Relaxed crystal structures

Bi2Ge2Te5 (P-3m1), relaxed in HSE06+D3:
{"group": "P-3m1", "cell": {"a": 4.233, "c": 16.824}, "sites": [["Bi", "2c", 0, 0, 0.318], ["Ge", "2d", "1/3", "2/3", 0.0983], ["Te", "1a", 0, 0, 0], ["Te", "2d", "1/3", "2/3", 0.4223], ["Te", "2d", "1/3", "2/3", 0.8054]]}

Pb2Bi2Te5 (P-3m1), relaxed in HSE06+D3:
{"group": "P-3m1", "cell": {"a": 4.402, "c": 17.391}, "sites": [["Bi", "2c", 0, 0, 0.3325], ["Pb", "2d", "1/3", "2/3", 0.1099], ["Te", "1a", 0, 0, 0], ["Te", "2d", "1/3", "2/3", 0.4275], ["Te", "2d", "1/3", "2/3", 0.7809]]}

Pb2Bi2Se5 (P-3m1), relaxed in HSE06+D3:
{"group": "P-3m1", "cell": {"a": 4.17, "c": 16.439}, "sites": [["Pb", "2d", "1/3", "2/3", 0.1106], ["Bi", "2c", 0, 0, 0.3344], ["Se", "1a", 0, 0, 0], ["Se", "2d", "1/3", "2/3", 0.4251], ["Se", "2d", "1/3", "2/3", 0.7798]]}

Sn2Sb2Te5 (P-3m1), relaxed in HSE06+D3:
{"group": "P-3m1", "cell": {"a": 4.295, "c": 17.008}, "sites": [["Sn", "2d", "1/3", "2/3", 0.1097], ["Sb", "2c", 0, 0, 0.3305], ["Te", "1a", 0, 0, 0], ["Te", "2d", "1/3", "2/3", 0.4264], ["Te", "2d", "1/3", "2/3", 0.7825]]}

Ge2Sb2Te5 (P-3m1), relaxed in HSE06+D3:
{"group": "P-3m1", "cell": {"a": 4.17, "c": 16.804}, "sites": [["Sb", "2c", 0, 0, 0.3166], ["Ge", "2d", "1/3", "2/3", 0.1005], ["Te", "1a", 0, 0, 0], ["Te", "2d", "1/3", "2/3", 0.4171], ["Te", "2d", "1/3", "2/3", 0.8022]]}
